Relaxed structures: amorphous Ge28As6Se66

A learned potential made each cell by melting and quenching, and set its density. DFT then relaxed only the atoms.

A cell of the glass (As4Ge22Se52), relaxed in r2SCAN-D3:
78
Lattice="13.59 0 0 0 13.59 0 0 0 13.59" pbc="T T T"
Se 4.3 0.046 0.149
Se 6.212 3.124 0.262
Ge 8.01 4.598 0.871
Se 11.317 6.519 0.923
Se 8.098 0.005 1.033
Ge 6.079 12.302 0.981
Se 12.961 2.834 1.158
Se 9.324 9.787 1.255
Se 11.836 12.8 1.351
Se 1.458 5.691 1.458
Se 7.477 6.692 1.68
Ge 9.621 12.008 1.933
Ge 11.386 4.376 1.996
Se 3.991 1.221 2.168
Se 1.677 12.245 2.435
Se 9.291 3.356 2.473
Se 0.133 8.954 2.673
As 0.773 3.817 2.918
Se 5.424 11.541 3.129
Ge 1.763 7.291 3.152
Se 4.018 8.038 3.283
Ge 9.164 9.454 3.647
As 3.583 12.991 3.685
Se 4.718 4.113 3.93
Se 0.67 10.809 3.988
Se 12.43 4.766 4.066
Ge 8.134 6.499 4.16
Se 7.026 8.765 4.253
Se 9.669 11.719 4.28
Se 10.428 7.672 4.411
Ge 3.999 6.226 4.801
Se 0.793 1.351 4.855
Se 1.676 6.241 5.316
Se 10.86 1.595 6.023
Ge 9.397 3.824 5.983
Ge 5.439 3.903 6.18
Se 7.33 2.528 6.467
Se 5.45 6.239 6.687
Ge 13.315 1.769 6.774
Se 4.571 10.217 7.056
Se 2.02 12.814 7.09
Se 9.653 0.272 7.544
Se 3.747 2.832 7.514
As 9.317 10.096 7.547
Se 13.517 3.982 7.71
Se 7.965 8.134 7.812
Se 0.207 0.12 8.446
Ge 6.31 9.633 8.622
Ge 3.01 11.231 8.551
Se 9.576 3.927 8.664
Se 11.433 9.61 8.654
Se 7.896 11.39 9.062
Se 2.651 6.244 9.254
Ge 11.908 3.874 9.399
Ge 3.928 4.322 9.354
Se 1.408 9.611 9.372
As 9.427 1.617 9.531
Se 6.204 4.515 10.069
Se 11.711 1.691 10.343
Se 5.411 8.448 10.447
Se 4.084 12.218 10.451
Se 12.532 5.616 10.876
Ge 10.786 9.543 10.9
Se 3.089 3.477 11.524
Se 9.293 7.834 11.516
Ge 1.115 10.406 11.551
Se 10.067 11.719 11.61
Ge 4.61 10.267 11.719
Ge 2.282 6.039 11.771
Se 0.497 12.668 11.942
Ge 5.197 4.51 12.232
Se 9.112 4.25 12.319
Ge 10.642 6.009 12.318
Se 12.684 9.367 12.52
Ge 12.068 11.823 12.864
Se 4.484 6.578 12.954
Se 2.735 9.611 13.062
Se 6.499 10.49 13.08

A cell of the glass (As6Ge22Se53), relaxed in r2SCAN-D3:
81
Lattice="13.7507 0 0 0 13.7507 0 0 0 13.7507" pbc="T T T"
Se 10.818 0.215 0.266
Se 11.677 8.526 0.498
Ge 2.232 10.36 0.521
Ge 12.106 2.233 0.622
Se 8.093 8.212 0.678
Se 3.174 3.768 1.019
Se 7.006 11.726 1.001
Ge 6.518 6.548 1.062
Se 0.235 11.497 1.081
Ge 4.74 12.016 1.244
Se 13.313 5.384 1.506
Se 10.293 3.342 1.641
Se 7.217 4.354 1.616
Se 4.192 0.353 2.2
Ge 12.949 9.669 2.162
Ge 1.252 3.906 2.31
Se 0.12 1.704 2.363
Se 3.697 10.155 2.353
Se 7.728 1.313 3.045
Ge 11.443 4.93 3.05
Se 9.741 6.583 2.996
Se 5.206 6.833 3.055
Se 0.569 8.217 3.451
As 5.779 4.562 3.557
Se 11.596 10.518 3.915
Ge 5.763 0.365 3.959
Se 11.004 0.309 4.424
Se 2.078 4.763 4.372
Ge 12.727 1.857 4.567
As 9.264 2.054 4.77
As 9.516 7.964 4.942
Se 11.992 4.002 5.214
Ge 12.898 8.996 5.211
Se 6.224 12.18 5.201
Se 7.286 4.717 5.514
Se 4.771 1.628 5.674
Se 0.84 1.303 5.916
Se 7.644 6.928 6.115
Se 4.04 8.527 6.15
Ge 1.465 3.569 6.344
Se 11.465 7.396 6.254
Se 8.35 1.154 6.808
As 1.834 7.849 6.802
Se 0.507 9.874 6.942
Se 3.049 12.581 7.15
As 5.275 13.456 7.073
Se 3.476 3.95 7.551
Se 7.175 10.148 7.731
Se 13.73 4.572 7.929
Ge 4.906 9.518 8.109
Se 9.929 4.593 8.39
Ge 9.634 2.262 8.474
Se 11.83 1.302 8.608
Ge 2.005 5.112 9.036
Se 3.505 11.218 9.005
Se 2.087 7.498 9.163
Se 10.738 11.454 9.27
Se 6.228 4.753 9.556
Ge 7.386 9.189 9.936
Ge 8.428 5.439 10.036
Se 9.235 7.678 10.001
Se 5.209 8.244 10.076
Ge 10.621 13.676 10.053
Se 8.647 1.153 10.363
Se 13.245 9.923 10.883
Se 2.493 4.686 11.323
Se 12.713 6.337 11.422
As 11.082 10.66 11.527
Se 7.789 10.816 11.566
Ge 6.215 4.434 11.94
Se 11.891 13.1 12.11
Se 8.595 4.543 12.231
Se 13.071 2.721 12.309
Se 5.382 2.301 12.425
Ge 13.382 8.274 12.587
Ge 2.942 2.367 12.667
Ge 0.399 4.925 12.769
Se 5.121 6.32 12.895
Se 3.428 11.929 12.971
Ge 6.396 9.713 13.348
Se 1.861 8.155 13.423

A cell of the glass (As4Ge23Se53), relaxed in r2SCAN-D3:
80
Lattice="13.7013 0 0 0 13.7013 0 0 0 13.7013" pbc="T T T"
Ge 9.995 0.871 0.174
Se 9.344 12.275 0.232
Se 12.346 1.092 0.459
Se 13.057 10.558 0.575
Ge 8.849 7.476 0.803
Ge 2.125 6.433 0.93
Se 5.573 3.167 1.408
Se 7.493 5.582 1.41
Se 1.693 4.287 1.743
Se 9.046 2.192 1.857
Ge 5.487 6.741 1.851
Ge 3.438 9.691 1.955
Se 5.762 9.089 2.158
Se 11.073 5.225 2.25
As 12.831 8.919 2.281
Se 12.15 13.697 2.52
Se 10.054 8.846 2.556
Se 1.898 8.04 2.732
Se 5.749 0.337 2.77
Ge 3.88 3.891 2.751
Se 3.053 11.556 3.295
Se 12.471 3.872 3.485
Ge 10.321 1.176 3.56
Se 4.52 5.927 3.832
Ge 10.526 6.841 3.886
As 5.378 11.97 3.99
Se 12.773 10.555 4.061
Se 3.154 2.558 4.585
Se 9.051 13.216 4.704
Ge 5.203 1.356 4.816
Se 8.564 6.293 5.047
Se 12.645 6.793 5.09
Se 10.615 2.807 5.266
Se 6.8 2.752 5.822
Se 5.316 9.249 5.839
Ge 13.04 8.997 5.852
Se 1.686 9.267 6.107
Se 4.883 13.061 6.057
Ge 8.786 1.397 6.157
Ge 7.726 8.207 6.435
Se 13.458 3.725 7.345
Se 6.246 6.176 7.302
Se 2.216 7.377 7.478
Ge 4.518 7.943 7.551
Se 11.735 9.879 7.649
Se 2.026 0.929 8.126
Se 3.613 4.484 8.239
Ge 10.816 6.176 8.191
Se 11.317 0.406 8.397
Se 8.998 0.518 8.413
Ge 1.631 3.209 8.65
Ge 11.944 2.664 8.914
Se 10.067 4.007 9.191
Se 5.845 1.373 9.364
Se 8.765 7.621 9.432
Ge 6.602 6.628 9.635
Ge 3.666 0.54 9.751
Ge 12.466 9.026 9.768
Se 4.897 8.223 9.939
Ge 4.863 3.439 9.975
Se 12.464 6.705 9.982
Se 3.533 11.966 10.098
Se 7.443 11.796 10.354
Se 0.786 9.995 10.586
Se 13.097 2.147 11.027
As 1.218 3.655 11.029
Se 6.543 4.726 11.05
Se 10.849 10.194 11.071
As 5.402 11.267 11.54
Se 3.246 2.316 11.558
Ge 9.496 8.373 11.635
Se 8.859 1.52 11.888
Ge 7.857 13.11 12.292
Se 10.475 6.682 12.928
Ge 0.838 9.301 12.87
Se 0.468 6.95 13.033
Se 7.719 9.035 13.031
Se 5.605 13.092 13.087
Se 3.037 10.067 13.328
Se 4.221 6.486 13.569

A cell of the glass (As4Ge22Se52), relaxed in r2SCAN-D3:
78
Lattice="13.59 0 0 0 13.59 0 0 0 13.59" pbc="T T T"
Se 11.338 2.091 0.141
Se 12.714 12.033 0.336
Ge 4.6 5.026 0.426
Se 6.947 5.227 0.385
Se 3.576 7.157 0.6
Ge 1.959 2.879 0.815
Se 2.8 0.621 1.194
As 10.824 7.412 1.639
Se 8.553 7.933 2.316
Se 0.025 2.77 2.355
Se 3.825 3.804 2.425
Se 4.466 7.523 2.728
Se 0.499 9.918 2.855
Se 3.923 11.473 3.108
Se 11.092 5.666 3.352
Se 0.833 6.099 3.402
Se 6.893 13.142 3.424
Se 9.858 1.502 3.725
Ge 3.141 5.79 3.694
Se 7.473 4.62 4.025
Ge 8.97 6.425 4.078
Se 10.033 10.873 4.076
Ge 2.024 10.914 4.362
Se 0.809 2.639 4.547
Ge 0.616 8.208 4.502
Ge 9.005 12.983 4.468
Ge 5.647 11.622 4.706
As 2.476 0.909 4.832
Se 6.53 9.443 4.933
Ge 8.562 2.868 5.25
Se 1.029 12.711 5.514
Se 12.094 7.965 5.597
Se 2.373 9.079 5.834
Se 3.814 5.489 5.917
As 8.669 9.893 5.949
Se 6.36 2.237 5.965
Se 8.958 7.467 6.211
Se 8.954 12.976 6.821
Se 12.029 9.9 6.925
Se 5.017 12.379 6.886
Ge 2.154 4.103 6.959
Se 2.705 1.798 7.08
Se 13.456 4.786 7.052
Se 9.75 3.335 7.184
Ge 6.826 0.294 7.252
Ge 7.562 3.356 8.499
Ge 12.513 8.98 9.063
Se 2.661 4.633 9.216
Ge 0.547 5.647 9.169
Se 1.041 7.954 9.187
As 6.499 8.869 9.217
Se 7.151 1.028 9.414
Se 8.029 10.717 9.6
Se 4.332 9.726 9.843
Se 10.727 7.671 9.899
Se 12.586 11.063 10.227
Se 5.448 4.238 10.641
Se 10.565 0.068 10.859
Se 9.173 3.889 10.857
Se 4.305 13.509 11.12
Se 13.09 4.87 11.151
Se 7.201 7.679 11.211
Se 0.742 0.871 11.386
Ge 4.518 11.198 11.679
Ge 11.874 6.791 11.794
Ge 7.961 9.844 11.794
Ge 9.631 1.845 12.098
Ge 7.143 3.709 12.152
Se 3.667 3.722 12.286
Ge 12.034 10.325 12.396
Ge 12.313 0.303 12.491
Ge 2.471 13.351 12.62
Se 13.294 8.361 12.876
Se 2.465 10.987 12.872
Se 7.47 1.512 12.997
Se 6.351 10.915 13.177
Se 9.796 10.143 13.271
Se 10.369 5.911 13.388

A cell of the glass (As6Ge22Se52), relaxed in r2SCAN-D3:
80
Lattice="13.6899 0 0 0 13.6899 0 0 0 13.6899" pbc="T T T"
Se 6.694 12.276 0.124
Ge 0.369 13.014 0.071
Ge 5.519 3.713 0.397
As 12.116 3.088 0.829
Se 12.032 11.882 0.96
Se 2.146 3.802 1.204
Se 6.301 5.573 1.442
As 3.931 2.21 1.61
Se 0.092 7.464 1.783
Ge 1.874 9.011 2.013
Se 10.754 1.705 2.216
Se 4.944 10.126 2.231
Ge 0.289 2.735 2.403
Se 3.975 8.017 2.481
Se 0.794 0.36 2.616
Ge 12.087 13.467 2.667
Se 9.789 9.325 2.777
As 9.285 11.611 3.349
Se 1.44 10.683 3.654
Ge 6.654 4.88 3.93
Se 9.155 5.19 3.873
Se 6.835 2.263 4.137
Se 4.747 13.25 4.114
Ge 3.766 11.014 4.157
Se 13.389 3.828 4.438
As 8.186 8.622 4.435
Se 3.694 3.506 4.54
Se 11.203 12.49 4.624
Se 1.519 6.803 5.105
Se 8.028 10.898 5.275
Ge 3.747 1.266 5.503
Ge 1.726 4.434 5.522
Se 4.422 9.454 5.918
Se 1.554 0.565 6.023
Ge 9.116 5.571 6.185
Se 9.56 7.901 6.29
Ge 6.847 2.576 6.478
Se 2.512 8.312 6.629
Se 6.903 4.918 7.025
Se 8.529 1.223 7.483
Se 4.861 1.691 7.515
Se 10.725 4.569 7.595
Se 1.464 4.118 7.894
Ge 1.067 1.803 7.978
Se 0.738 11.241 7.997
Se 12.532 1.017 8.271
Se 7.091 8.67 8.398
Se 11.061 9.673 8.574
As 11.328 6.187 9.341
Ge 0.081 13.052 9.43
Se 1.028 9.575 9.634
Ge 9.054 9.045 9.725
Ge 8.044 1.688 9.785
Se 2.018 0.731 9.929
Se 3.905 7.072 9.924
Se 7.975 4.01 10.183
Se 6.019 0.47 10.331
Ge 5.602 8.671 10.266
Ge 12.523 9.893 10.46
Se 4.86 10.911 10.599
Se 9.401 6.896 10.688
Se 11.973 4.387 10.767
Se 9.877 1.105 11.149
Se 8.883 11.011 11.055
Se 12.536 12.189 11.247
Ge 9.849 3.497 11.547
Se 1.242 6.102 11.943
Se 4.456 4.258 11.959
Ge 6.74 10.738 12.038
As 3.62 6.538 12.264
Se 12.006 8.501 12.301
Ge 1.907 2.796 12.376
Se 6.628 8.371 12.413
Ge 5.956 0.584 12.691
Se 13.114 1.609 12.87
Ge 0.454 8.01 13.188
Se 3.454 0.825 13.327
Se 2.021 9.778 13.422
Se 7.34 2.257 13.647
Se 9.491 4.279 13.67

A cell of the glass (As4Ge23Se53), relaxed in r2SCAN-D3:
80
Lattice="13.7013 0 0 0 13.7013 0 0 0 13.7013" pbc="T T T"
As 13.501 10.332 0.025
Ge 12.346 3.393 0.17
Ge 13.316 7.027 0.324
Se 7.118 6.334 0.44
Se 1.546 11.983 0.388
Ge 13.635 13.692 0.84
Se 4.602 3.249 1.222
Se 3.477 6.796 1.329
Se 7.473 12.386 1.319
Se 11.539 12.646 1.448
Se 7.808 0.936 2.129
Ge 6.162 4.848 2.068
Ge 9.813 5.122 2.05
Se 4.211 13.293 2.127
Ge 1.676 5.442 2.298
Se 11.65 3.352 2.377
Se 0.721 1.453 2.509
Ge 5.534 1.519 2.546
Se 0.037 7.418 2.525
Se 8.994 9.205 2.559
Se 7.923 3.802 3.237
Se 4.778 6.407 3.243
Ge 7.668 11.037 3.269
Ge 2.429 0.179 3.548
Se 5.541 10.402 4.084
Se 10.668 6.15 4.211
Se 1.407 11.866 4.296
Ge 9.318 7.975 4.573
Se 8.773 12.526 4.739
Se 5.37 1.979 4.871
Se 3.04 1.989 4.997
Se 11.638 1.152 5.197
Se 7.352 7.115 5.566
Se 1.406 5.49 5.997
Ge 6.157 9.108 5.97
As 0.153 1.468 6.067
Se 10.629 9.271 6.122
Se 12.848 5.227 6.52
Ge 9.123 11.034 6.507
Se 4.106 8.119 6.648
Ge 1.787 12.046 6.621
Se 8.233 1.687 6.785
Se 4.019 12.477 7.028
Ge 10.448 1.115 7.214
Se 0.911 10.032 7.53
Ge 13.271 3.211 7.695
Se 7.169 10.384 7.697
Se 0.289 13.512 7.761
Se 10.581 12.394 7.993
As 2.568 5.344 8.086
Ge 2.939 9.202 8.426
Se 5.415 2.577 8.68
Se 11.417 2.389 8.971
As 7.63 1.796 9.141
Se 1.382 3.638 9.209
Ge 4.125 12.749 9.465
Se 2.03 7.256 9.6
Se 6.89 13.222 9.664
Ge 9.119 12.519 10.038
Se 2.291 0.538 10.199
Se 12.36 6.121 10.195
Se 3.908 10.346 10.18
Ge 13.417 8.356 10.269
Se 9.251 10.187 10.573
Se 8.496 6.369 10.686
Ge 5.065 2.942 11.025
Se 4.729 5.3 11.282
Se 10.113 0.219 11.659
Ge 10.618 6.054 11.743
Se 12.632 11.231 11.688
Se 3.562 1.371 12.006
Ge 6.961 5.186 12.11
Se 7.182 2.813 12.151
Se 10.482 3.8 12.441
Se 1.041 8.488 12.638
Se 13.237 1.477 12.728
Se 9.009 10.521 12.872
Ge 10.827 12.083 12.954
Se 0.548 4.902 13.455
Se 11.051 7.555 13.541
